Relaxed structures: Cu2MoBr6

Sheets with different numbers of (0001) layers were taken from layered Cu2MoBr6, stacked as in the bulk. Indices refer to the conventional cell of the ordered crystal (R-3). Each sheet stands free in vacuum, and its atoms and in-plane lattice relaxed.

Cu2MoBr6 (R-3), spin-polarized, relaxed in r2SCAN+D3(BJ):
{"group": "R-3", "cell": {"a": 6.567, "c": 18.515}, "sites": [["Br", "18f", 0.0088, 0.3606, 0.7485], ["Cu", "6c", 0, 0, 0.2566], ["Mo", "3a", 0, 0, 0]]}

A sheet of Cu2MoBr6 (R-3), 1 layer, spin-polarized, relaxed in r2SCAN+D3(BJ):
9
Lattice="6.5865 0 0 -3.2932 5.704 0 0 0 16.0597" pbc="T T F"
Br 4.516 0.075 6.499
Br 1.1 1.756 6.499
Br 4.264 3.874 6.499
Cu 0 3.803 6.803
Mo 0 0 8.03
Cu 3.293 1.901 9.256
Br -0.971 1.83 9.56
Br 2.193 3.948 9.56
Br -1.223 5.629 9.56

A sheet of Cu2MoBr6 (R-3), 1 layer, spin-polarized, relaxed in rVV10:
9
Lattice="6.6371 0 0 -3.3186 5.7479 0 0 0 16.0597" pbc="T T F"
Br 4.55 0.108 6.483
Br 1.138 1.754 6.483
Br 4.268 3.886 6.483
Cu 0 3.832 6.688
Mo 0 0 8.03
Cu 3.319 1.916 9.372
Br -0.95 1.862 9.577
Br 2.181 3.994 9.577
Br -1.231 5.64 9.577

A sheet of Cu2MoBr6 (R-3), 1 layer, spin-polarized, relaxed in r2SCAN+rVV10:
9
Lattice="6.5697 0 0 -3.2849 5.6895 0 0 0 16.0597" pbc="T T F"
Br 4.498 0.082 6.505
Br 1.107 1.753 6.505
Br 4.25 3.855 6.505
Cu 0 3.793 6.84
Mo 0 0 8.03
Cu 3.285 1.897 9.22
Br -0.965 1.835 9.555
Br 2.178 3.937 9.555
Br -1.213 5.608 9.555

A sheet of Cu2MoBr6 (R-3), 2 layers, spin-polarized, relaxed in r2SCAN+D3(BJ):
18
Lattice="6.5766 0 0 -3.2883 5.6955 0 0 0 22.2367" pbc="T T F"
Br 4.507 0.08 6.493
Br 1.104 1.752 6.493
Br 4.254 3.863 6.493
Cu 0 3.797 6.782
Mo 0 0 8.016
Cu 3.288 1.898 9.434
Br -0.949 1.843 9.541
Br 2.167 3.952 9.541
Br -1.218 5.596 9.541
Br 4.238 0.056 12.695
Br 1.218 1.998 12.695
Br 4.409 3.642 12.695
Cu 0 0 12.802
Mo 3.288 1.898 14.22
Cu 0 3.797 15.455
Br 2.184 0.146 15.744
Br 5.358 1.818 15.744
Br 2.323 3.731 15.744

A sheet of Cu2MoBr6 (R-3), 2 layers, spin-polarized, relaxed in rVV10:
18
Lattice="6.6323 0 0 -3.3162 5.7438 0 0 0 22.2367" pbc="T T F"
Br 4.543 0.114 6.475
Br 1.143 1.752 6.475
Br 4.262 3.878 6.475
Cu 0 3.829 6.673
Mo 0 0 8.016
Cu 3.316 1.915 9.494
Br -0.934 1.875 9.554
Br 2.16 3.997 9.554
Br -1.225 5.616 9.554
Cu 0 0 12.743
Br 4.251 0.04 12.683
Br 1.225 2.043 12.683
Br 4.472 3.661 12.683
Mo 3.316 1.915 14.221
Cu 0 3.829 15.564
Br 2.173 0.162 15.762
Br 5.405 1.801 15.762
Br 2.37 3.781 15.762

A sheet of Cu2MoBr6 (R-3), 2 layers, spin-polarized, relaxed in r2SCAN+rVV10:
18
Lattice="6.5656 0 0 -3.2828 5.686 0 0 0 22.2367" pbc="T T F"
Br 4.495 0.086 6.508
Br 1.11 1.75 6.508
Br 4.244 3.85 6.508
Cu 0 3.791 6.815
Mo 0 0 8.025
Cu 3.283 1.895 9.432
Br -0.944 1.846 9.55
Br 2.156 3.946 9.55
Br -1.213 5.58 9.55
Br 4.227 0.05 12.686
Br 1.213 2.001 12.686
Br 4.409 3.635 12.686
Cu 0 0 12.805
Mo 3.283 1.895 14.211
Cu 0 3.791 15.421
Br 2.173 0.145 15.729
Br 5.354 1.809 15.729
Br 2.322 3.732 15.729
